Relaxed surfaces of MgS (Fm-3m)

Miller indices refer to the conventional cell with roughly a = 5.2 Å. A slab's termination, or an adsorbate's site, needn't be the most stable one. Unless it was free, the lattice is the bulk crystal's, which may come from another functional.

A (100) slab (6 Mg and 6 S atoms), relaxed in r2SCAN+rVV10:
12
Lattice="3.6699 0 0 0 3.6699 0 0 0 27.2951" pbc="T T F"
S 0 0 7.085
Mg 1.835 1.835 7.277
Mg 0 0 9.699
S 1.835 1.835 9.779
S 0 0 12.337
Mg 1.835 1.835 12.373
Mg 0 0 14.922
S 1.835 1.835 14.958
S 0 0 17.516
Mg 1.835 1.835 17.596
Mg 0 0 20.018
S 1.835 1.835 20.21
